Relaxed structures from a DFT study of HCl adsorbed on graphite(0001)

They can include metastable forms and reference structures, such as a clean host or a free molecule. Learned potentials proposed many of the starting structures, and made any amorphous part.

A slab (C150ClH), relaxed in r2SCAN+rVV10 with the first 100 atoms held:
152
Lattice="12.2736 0 0 -6.1368 10.6293 0 0 0 24" pbc="T T F"
C 0 0 5
C 2.455 0 5
C 4.909 0 5
C 7.364 0 5
C 9.819 0 5
C 0 1.417 5
C 2.455 1.417 5
C 4.909 1.417 5
C 7.364 1.417 5
C 9.819 1.417 5
C -1.227 2.126 5
C 1.227 2.126 5
C 3.682 2.126 5
C 6.137 2.126 5
C 8.591 2.126 5
C -1.227 3.543 5
C 1.227 3.543 5
C 3.682 3.543 5
C 6.137 3.543 5
C 8.591 3.543 5
C -2.455 4.252 5
C 0 4.252 5
C 2.455 4.252 5
C 4.909 4.252 5
C 7.364 4.252 5
C -2.455 5.669 5
C 0 5.669 5
C 2.455 5.669 5
C 4.909 5.669 5
C 7.364 5.669 5
C -3.682 6.378 5
C -1.227 6.378 5
C 1.227 6.378 5
C 3.682 6.378 5
C 6.137 6.378 5
C -3.682 7.795 5
C -1.227 7.795 5
C 1.227 7.795 5
C 3.682 7.795 5
C 6.137 7.795 5
C -4.909 8.503 5
C -2.455 8.503 5
C 0 8.503 5
C 2.455 8.503 5
C 4.909 8.503 5
C -4.909 9.921 5
C -2.455 9.921 5
C 0 9.921 5
C 2.455 9.921 5
C 4.909 9.921 5
C 0 0 8.342
C 2.455 0 8.342
C 4.909 0 8.342
C 7.364 0 8.342
C 9.819 0 8.342
C 1.227 0.709 8.342
C 3.682 0.709 8.342
C 6.137 0.709 8.342
C 8.591 0.709 8.342
C 11.046 0.709 8.342
C -1.227 2.126 8.342
C 1.227 2.126 8.342
C 3.682 2.126 8.342
C 6.137 2.126 8.342
C 8.591 2.126 8.342
C 0 2.834 8.342
C 2.455 2.834 8.342
C 4.909 2.834 8.342
C 7.364 2.834 8.342
C 9.819 2.834 8.342
C -2.455 4.252 8.342
C 0 4.252 8.342
C 2.455 4.252 8.342
C 4.909 4.252 8.342
C 7.364 4.252 8.342
C -1.227 4.96 8.342
C 1.227 4.96 8.342
C 3.682 4.96 8.342
C 6.137 4.96 8.342
C 8.591 4.96 8.342
C -3.682 6.378 8.342
C -1.227 6.378 8.342
C 1.227 6.378 8.342
C 3.682 6.378 8.342
C 6.137 6.378 8.342
C -2.455 7.086 8.342
C 0 7.086 8.342
C 2.455 7.086 8.342
C 4.909 7.086 8.342
C 7.364 7.086 8.342
C -4.909 8.503 8.342
C -2.455 8.503 8.342
C 0 8.503 8.342
C 2.455 8.503 8.342
C 4.909 8.503 8.342
C -3.682 9.212 8.342
C -1.227 9.212 8.342
C 1.227 9.212 8.342
C 3.682 9.212 8.342
C 6.137 9.212 8.342
C -0.006 0.015 11.709
C 2.449 0.015 11.708
C 4.904 0.015 11.71
C 7.358 0.015 11.711
C 9.813 0.015 11.711
C -0.006 1.432 11.711
C 2.449 1.432 11.711
C 4.904 1.432 11.711
C 7.358 1.432 11.711
C 9.813 1.432 11.711
C -1.233 2.141 11.711
C 1.222 2.141 11.711
C 3.676 2.141 11.711
C 6.131 2.14 11.711
C 8.586 2.14 11.711
C -1.233 3.558 11.71
C 1.222 3.558 11.711
C 3.676 3.558 11.71
C 6.131 3.557 11.708
C 8.586 3.557 11.708
C -2.46 4.266 11.707
C -0.006 4.267 11.71
C 2.449 4.267 11.71
C 4.903 4.267 11.708
C 7.358 4.265 11.705
C -2.459 5.684 11.704
C -0.006 5.684 11.71
C 2.449 5.684 11.71
C 4.903 5.684 11.704
C 7.358 5.684 11.698
C -3.686 6.394 11.696
C -1.233 6.393 11.707
C 1.222 6.393 11.71
C 3.676 6.393 11.707
C 6.129 6.394 11.697
C -3.688 7.811 11.697
C -1.233 7.81 11.707
C 1.222 7.81 11.711
C 3.676 7.81 11.708
C 6.131 7.811 11.698
C -4.915 8.519 11.698
C -2.46 8.519 11.704
C -0.006 8.518 11.71
C 2.449 8.518 11.71
C 4.903 8.519 11.705
C -4.915 9.936 11.706
C -2.461 9.936 11.708
C -0.006 9.935 11.711
C 2.449 9.935 11.711
C 4.904 9.936 11.708
H 7.44 6.302 14.027
Cl 7.389 6.907 15.159

A slab (C150ClH), relaxed in r2SCAN+rVV10 with the first 100 atoms held:
152
Lattice="12.2736 0 0 -6.1368 10.6293 0 0 0 24" pbc="T T F"
C 0 0 5
C 2.455 0 5
C 4.909 0 5
C 7.364 0 5
C 9.819 0 5
C 0 1.417 5
C 2.455 1.417 5
C 4.909 1.417 5
C 7.364 1.417 5
C 9.819 1.417 5
C -1.227 2.126 5
C 1.227 2.126 5
C 3.682 2.126 5
C 6.137 2.126 5
C 8.591 2.126 5
C -1.227 3.543 5
C 1.227 3.543 5
C 3.682 3.543 5
C 6.137 3.543 5
C 8.591 3.543 5
C -2.455 4.252 5
C 0 4.252 5
C 2.455 4.252 5
C 4.909 4.252 5
C 7.364 4.252 5
C -2.455 5.669 5
C 0 5.669 5
C 2.455 5.669 5
C 4.909 5.669 5
C 7.364 5.669 5
C -3.682 6.378 5
C -1.227 6.378 5
C 1.227 6.378 5
C 3.682 6.378 5
C 6.137 6.378 5
C -3.682 7.795 5
C -1.227 7.795 5
C 1.227 7.795 5
C 3.682 7.795 5
C 6.137 7.795 5
C -4.909 8.503 5
C -2.455 8.503 5
C 0 8.503 5
C 2.455 8.503 5
C 4.909 8.503 5
C -4.909 9.921 5
C -2.455 9.921 5
C 0 9.921 5
C 2.455 9.921 5
C 4.909 9.921 5
C 0 0 8.342
C 2.455 0 8.342
C 4.909 0 8.342
C 7.364 0 8.342
C 9.819 0 8.342
C 1.227 0.709 8.342
C 3.682 0.709 8.342
C 6.137 0.709 8.342
C 8.591 0.709 8.342
C 11.046 0.709 8.342
C -1.227 2.126 8.342
C 1.227 2.126 8.342
C 3.682 2.126 8.342
C 6.137 2.126 8.342
C 8.591 2.126 8.342
C 0 2.834 8.342
C 2.455 2.834 8.342
C 4.909 2.834 8.342
C 7.364 2.834 8.342
C 9.819 2.834 8.342
C -2.455 4.252 8.342
C 0 4.252 8.342
C 2.455 4.252 8.342
C 4.909 4.252 8.342
C 7.364 4.252 8.342
C -1.227 4.96 8.342
C 1.227 4.96 8.342
C 3.682 4.96 8.342
C 6.137 4.96 8.342
C 8.591 4.96 8.342
C -3.682 6.378 8.342
C -1.227 6.378 8.342
C 1.227 6.378 8.342
C 3.682 6.378 8.342
C 6.137 6.378 8.342
C -2.455 7.086 8.342
C 0 7.086 8.342
C 2.455 7.086 8.342
C 4.909 7.086 8.342
C 7.364 7.086 8.342
C -4.909 8.503 8.342
C -2.455 8.503 8.342
C 0 8.503 8.342
C 2.455 8.503 8.342
C 4.909 8.503 8.342
C -3.682 9.212 8.342
C -1.227 9.212 8.342
C 1.227 9.212 8.342
C 3.682 9.212 8.342
C 6.137 9.212 8.342
C 0.072 0.001 11.709
C 2.527 0.001 11.706
C 4.982 0.001 11.709
C 7.436 0.001 11.712
C 9.891 0.001 11.712
C 0.072 1.417 11.706
C 2.527 1.417 11.699
C 4.982 1.417 11.706
C 7.436 1.418 11.712
C 9.891 1.418 11.711
C -1.155 2.126 11.709
C 1.299 2.125 11.698
C 3.755 2.125 11.698
C 6.209 2.126 11.709
C 8.664 2.127 11.712
C -1.156 3.543 11.709
C 1.298 3.543 11.698
C 3.756 3.543 11.698
C 6.209 3.543 11.709
C 8.664 3.544 11.712
C -2.383 4.252 11.711
C 0.071 4.252 11.705
C 2.527 4.253 11.699
C 4.983 4.252 11.706
C 7.437 4.252 11.711
C -2.383 5.67 11.712
C 0.072 5.67 11.709
C 2.527 5.671 11.707
C 4.982 5.67 11.709
C 7.436 5.67 11.712
C -3.61 6.378 11.713
C -1.155 6.378 11.712
C 1.299 6.379 11.71
C 3.755 6.379 11.71
C 6.209 6.378 11.712
C -3.61 7.796 11.713
C -1.155 7.796 11.713
C 1.299 7.796 11.712
C 3.754 7.796 11.712
C 6.209 7.796 11.713
C -4.837 8.504 11.712
C -2.383 8.504 11.712
C 0.072 8.504 11.713
C 2.527 8.504 11.713
C 4.982 8.504 11.713
C -4.837 9.921 11.71
C -2.383 9.921 11.71
C 0.072 9.921 11.712
C 2.527 9.921 11.713
C 4.982 9.921 11.712
H 2.495 3.6 14.033
Cl 2.538 2.988 15.162

A slab (C150ClH), relaxed in r2SCAN+rVV10 with the first 100 atoms held:
152
Lattice="12.2736 0 0 -6.1368 10.6293 0 0 0 24" pbc="T T F"
C 0 0 5
C 2.455 0 5
C 4.909 0 5
C 7.364 0 5
C 9.819 0 5
C 0 1.417 5
C 2.455 1.417 5
C 4.909 1.417 5
C 7.364 1.417 5
C 9.819 1.417 5
C -1.227 2.126 5
C 1.227 2.126 5
C 3.682 2.126 5
C 6.137 2.126 5
C 8.591 2.126 5
C -1.227 3.543 5
C 1.227 3.543 5
C 3.682 3.543 5
C 6.137 3.543 5
C 8.591 3.543 5
C -2.455 4.252 5
C 0 4.252 5
C 2.455 4.252 5
C 4.909 4.252 5
C 7.364 4.252 5
C -2.455 5.669 5
C 0 5.669 5
C 2.455 5.669 5
C 4.909 5.669 5
C 7.364 5.669 5
C -3.682 6.378 5
C -1.227 6.378 5
C 1.227 6.378 5
C 3.682 6.378 5
C 6.137 6.378 5
C -3.682 7.795 5
C -1.227 7.795 5
C 1.227 7.795 5
C 3.682 7.795 5
C 6.137 7.795 5
C -4.909 8.503 5
C -2.455 8.503 5
C 0 8.503 5
C 2.455 8.503 5
C 4.909 8.503 5
C -4.909 9.921 5
C -2.455 9.921 5
C 0 9.921 5
C 2.455 9.921 5
C 4.909 9.921 5
C 0 0 8.342
C 2.455 0 8.342
C 4.909 0 8.342
C 7.364 0 8.342
C 9.819 0 8.342
C 1.227 0.709 8.342
C 3.682 0.709 8.342
C 6.137 0.709 8.342
C 8.591 0.709 8.342
C 11.046 0.709 8.342
C -1.227 2.126 8.342
C 1.227 2.126 8.342
C 3.682 2.126 8.342
C 6.137 2.126 8.342
C 8.591 2.126 8.342
C 0 2.834 8.342
C 2.455 2.834 8.342
C 4.909 2.834 8.342
C 7.364 2.834 8.342
C 9.819 2.834 8.342
C -2.455 4.252 8.342
C 0 4.252 8.342
C 2.455 4.252 8.342
C 4.909 4.252 8.342
C 7.364 4.252 8.342
C -1.227 4.96 8.342
C 1.227 4.96 8.342
C 3.682 4.96 8.342
C 6.137 4.96 8.342
C 8.591 4.96 8.342
C -3.682 6.378 8.342
C -1.227 6.378 8.342
C 1.227 6.378 8.342
C 3.682 6.378 8.342
C 6.137 6.378 8.342
C -2.455 7.086 8.342
C 0 7.086 8.342
C 2.455 7.086 8.342
C 4.909 7.086 8.342
C 7.364 7.086 8.342
C -4.909 8.503 8.342
C -2.455 8.503 8.342
C 0 8.503 8.342
C 2.455 8.503 8.342
C 4.909 8.503 8.342
C -3.682 9.212 8.342
C -1.227 9.212 8.342
C 1.227 9.212 8.342
C 3.682 9.212 8.342
C 6.137 9.212 8.342
C 0.046 0.115 11.697
C 2.501 0.117 11.709
C 4.956 0.117 11.711
C 7.41 0.117 11.708
C 9.865 0.116 11.699
C 0.047 1.533 11.697
C 2.502 1.534 11.709
C 4.956 1.534 11.711
C 7.41 1.534 11.708
C 9.864 1.533 11.7
C -1.182 2.243 11.699
C 1.275 2.243 11.705
C 3.729 2.243 11.711
C 6.183 2.243 11.71
C 8.637 2.243 11.706
C -1.181 3.661 11.706
C 1.274 3.66 11.708
C 3.728 3.66 11.711
C 6.183 3.66 11.711
C 8.637 3.66 11.708
C -2.409 4.369 11.709
C 0.046 4.369 11.708
C 2.501 4.369 11.711
C 4.956 4.369 11.712
C 7.41 4.369 11.711
C -2.409 5.786 11.711
C 0.046 5.786 11.71
C 2.501 5.786 11.711
C 4.956 5.786 11.712
C 7.41 5.786 11.711
C -3.636 6.495 11.712
C -1.181 6.495 11.711
C 1.274 6.495 11.711
C 3.728 6.495 11.711
C 6.183 6.494 11.711
C -3.636 7.912 11.712
C -1.181 7.912 11.712
C 1.274 7.912 11.71
C 3.728 7.912 11.709
C 6.183 7.912 11.709
C -4.863 8.62 11.709
C -2.409 8.62 11.712
C 0.046 8.62 11.711
C 2.501 8.62 11.708
C 4.956 8.62 11.706
C -4.863 10.037 11.706
C -2.409 10.037 11.711
C 0.046 10.037 11.711
C 2.501 10.037 11.706
C 4.955 10.037 11.699
H -0.814 1.496 14.022
Cl 11.254 0.936 15.159

A slab (C150ClH), relaxed in r2SCAN+rVV10 with the first 100 atoms held:
152
Lattice="12.2736 0 0 -6.1368 10.6293 0 0 0 24" pbc="T T F"
C 0 0 5
C 2.455 0 5
C 4.909 0 5
C 7.364 0 5
C 9.819 0 5
C 0 1.417 5
C 2.455 1.417 5
C 4.909 1.417 5
C 7.364 1.417 5
C 9.819 1.417 5
C -1.227 2.126 5
C 1.227 2.126 5
C 3.682 2.126 5
C 6.137 2.126 5
C 8.591 2.126 5
C -1.227 3.543 5
C 1.227 3.543 5
C 3.682 3.543 5
C 6.137 3.543 5
C 8.591 3.543 5
C -2.455 4.252 5
C 0 4.252 5
C 2.455 4.252 5
C 4.909 4.252 5
C 7.364 4.252 5
C -2.455 5.669 5
C 0 5.669 5
C 2.455 5.669 5
C 4.909 5.669 5
C 7.364 5.669 5
C -3.682 6.378 5
C -1.227 6.378 5
C 1.227 6.378 5
C 3.682 6.378 5
C 6.137 6.378 5
C -3.682 7.795 5
C -1.227 7.795 5
C 1.227 7.795 5
C 3.682 7.795 5
C 6.137 7.795 5
C -4.909 8.503 5
C -2.455 8.503 5
C 0 8.503 5
C 2.455 8.503 5
C 4.909 8.503 5
C -4.909 9.921 5
C -2.455 9.921 5
C 0 9.921 5
C 2.455 9.921 5
C 4.909 9.921 5
C 0 0 8.342
C 2.455 0 8.342
C 4.909 0 8.342
C 7.364 0 8.342
C 9.819 0 8.342
C 1.227 0.709 8.342
C 3.682 0.709 8.342
C 6.137 0.709 8.342
C 8.591 0.709 8.342
C 11.046 0.709 8.342
C -1.227 2.126 8.342
C 1.227 2.126 8.342
C 3.682 2.126 8.342
C 6.137 2.126 8.342
C 8.591 2.126 8.342
C 0 2.834 8.342
C 2.455 2.834 8.342
C 4.909 2.834 8.342
C 7.364 2.834 8.342
C 9.819 2.834 8.342
C -2.455 4.252 8.342
C 0 4.252 8.342
C 2.455 4.252 8.342
C 4.909 4.252 8.342
C 7.364 4.252 8.342
C -1.227 4.96 8.342
C 1.227 4.96 8.342
C 3.682 4.96 8.342
C 6.137 4.96 8.342
C 8.591 4.96 8.342
C -3.682 6.378 8.342
C -1.227 6.378 8.342
C 1.227 6.378 8.342
C 3.682 6.378 8.342
C 6.137 6.378 8.342
C -2.455 7.086 8.342
C 0 7.086 8.342
C 2.455 7.086 8.342
C 4.909 7.086 8.342
C 7.364 7.086 8.342
C -4.909 8.503 8.342
C -2.455 8.503 8.342
C 0 8.503 8.342
C 2.455 8.503 8.342
C 4.909 8.503 8.342
C -3.682 9.212 8.342
C -1.227 9.212 8.342
C 1.227 9.212 8.342
C 3.682 9.212 8.342
C 6.137 9.212 8.342
C -0.006 0.013 11.697
C 2.449 0.015 11.695
C 4.903 0.015 11.706
C 7.358 0.015 11.71
C 9.812 0.015 11.708
C -0.007 1.432 11.701
C 2.45 1.432 11.696
C 4.903 1.432 11.706
C 7.358 1.432 11.71
C 9.812 1.432 11.709
C -1.235 2.142 11.707
C 1.222 2.142 11.699
C 3.676 2.141 11.704
C 6.131 2.141 11.709
C 8.585 2.141 11.71
C -1.234 3.559 11.709
C 1.221 3.559 11.706
C 3.676 3.558 11.707
C 6.13 3.558 11.71
C 8.585 3.558 11.711
C -2.461 4.267 11.711
C -0.006 4.267 11.709
C 2.449 4.267 11.708
C 4.903 4.267 11.71
C 7.358 4.267 11.711
C -2.461 5.684 11.711
C -0.006 5.685 11.71
C 2.449 5.684 11.71
C 4.903 5.684 11.71
C 7.358 5.684 11.71
C -3.688 6.393 11.71
C -1.234 6.393 11.71
C 1.221 6.393 11.71
C 3.676 6.393 11.71
C 6.131 6.393 11.71
C -3.688 7.81 11.707
C -1.234 7.81 11.709
C 1.221 7.81 11.71
C 3.676 7.81 11.709
C 6.131 7.81 11.707
C -4.916 8.518 11.703
C -2.461 8.519 11.706
C -0.006 8.519 11.71
C 2.449 8.518 11.71
C 4.903 8.518 11.707
C -4.915 9.935 11.696
C -2.461 9.936 11.703
C -0.006 9.936 11.709
C 2.448 9.936 11.71
C 4.903 9.935 11.704
H 0.833 1.261 14.073
Cl 1.264 0.718 15.155

A slab (C150), relaxed in r2SCAN+rVV10 with the first 100 atoms held:
150
Lattice="12.2736 0 0 -6.1368 10.6293 0 0 0 24" pbc="T T F"
C 0 0 5
C 2.455 0 5
C 4.909 0 5
C 7.364 0 5
C 9.819 0 5
C 0 1.417 5
C 2.455 1.417 5
C 4.909 1.417 5
C 7.364 1.417 5
C 9.819 1.417 5
C -1.227 2.126 5
C 1.227 2.126 5
C 3.682 2.126 5
C 6.137 2.126 5
C 8.591 2.126 5
C -1.227 3.543 5
C 1.227 3.543 5
C 3.682 3.543 5
C 6.137 3.543 5
C 8.591 3.543 5
C -2.455 4.252 5
C 0 4.252 5
C 2.455 4.252 5
C 4.909 4.252 5
C 7.364 4.252 5
C -2.455 5.669 5
C 0 5.669 5
C 2.455 5.669 5
C 4.909 5.669 5
C 7.364 5.669 5
C -3.682 6.378 5
C -1.227 6.378 5
C 1.227 6.378 5
C 3.682 6.378 5
C 6.137 6.378 5
C -3.682 7.795 5
C -1.227 7.795 5
C 1.227 7.795 5
C 3.682 7.795 5
C 6.137 7.795 5
C -4.909 8.503 5
C -2.455 8.503 5
C 0 8.503 5
C 2.455 8.503 5
C 4.909 8.503 5
C -4.909 9.921 5
C -2.455 9.921 5
C 0 9.921 5
C 2.455 9.921 5
C 4.909 9.921 5
C 0 0 8.342
C 2.455 0 8.342
C 4.909 0 8.342
C 7.364 0 8.342
C 9.819 0 8.342
C 1.227 0.709 8.342
C 3.682 0.709 8.342
C 6.137 0.709 8.342
C 8.591 0.709 8.342
C 11.046 0.709 8.342
C -1.227 2.126 8.342
C 1.227 2.126 8.342
C 3.682 2.126 8.342
C 6.137 2.126 8.342
C 8.591 2.126 8.342
C 0 2.834 8.342
C 2.455 2.834 8.342
C 4.909 2.834 8.342
C 7.364 2.834 8.342
C 9.819 2.834 8.342
C -2.455 4.252 8.342
C 0 4.252 8.342
C 2.455 4.252 8.342
C 4.909 4.252 8.342
C 7.364 4.252 8.342
C -1.227 4.96 8.342
C 1.227 4.96 8.342
C 3.682 4.96 8.342
C 6.137 4.96 8.342
C 8.591 4.96 8.342
C -3.682 6.378 8.342
C -1.227 6.378 8.342
C 1.227 6.378 8.342
C 3.682 6.378 8.342
C 6.137 6.378 8.342
C -2.455 7.086 8.342
C 0 7.086 8.342
C 2.455 7.086 8.342
C 4.909 7.086 8.342
C 7.364 7.086 8.342
C -4.909 8.503 8.342
C -2.455 8.503 8.342
C 0 8.503 8.342
C 2.455 8.503 8.342
C 4.909 8.503 8.342
C -3.682 9.212 8.342
C -1.227 9.212 8.342
C 1.227 9.212 8.342
C 3.682 9.212 8.342
C 6.137 9.212 8.342
C 0.069 1.376 11.706
C 2.524 1.376 11.706
C 4.979 1.376 11.706
C 7.433 1.376 11.706
C 9.888 1.376 11.706
C -1.158 2.084 11.706
C 1.296 2.084 11.706
C 3.751 2.084 11.706
C 6.206 2.084 11.706
C 8.661 2.084 11.706
C -1.158 3.502 11.706
C 1.296 3.502 11.706
C 3.751 3.502 11.706
C 6.206 3.502 11.706
C 8.661 3.502 11.706
C -2.386 4.21 11.706
C 0.069 4.21 11.706
C 2.524 4.21 11.706
C 4.979 4.21 11.706
C 7.433 4.21 11.706
C -2.386 5.628 11.706
C 0.069 5.628 11.706
C 2.524 5.628 11.706
C 4.979 5.628 11.706
C 7.433 5.628 11.706
C -3.613 6.336 11.706
C -1.158 6.336 11.706
C 1.296 6.336 11.706
C 3.751 6.336 11.706
C 6.206 6.336 11.706
C -3.613 7.753 11.706
C -1.158 7.753 11.706
C 1.296 7.753 11.706
C 3.751 7.753 11.706
C 6.206 7.753 11.706
C -4.84 8.462 11.706
C -2.386 8.462 11.706
C 0.069 8.462 11.706
C 2.524 8.462 11.706
C 4.979 8.462 11.706
C -4.84 9.879 11.706
C -2.386 9.879 11.706
C 0.069 9.879 11.706
C 2.524 9.879 11.706
C 4.979 9.879 11.706
C -6.068 10.588 11.706
C -3.613 10.588 11.706
C -1.158 10.588 11.706
C 1.296 10.588 11.706
C 3.751 10.588 11.706
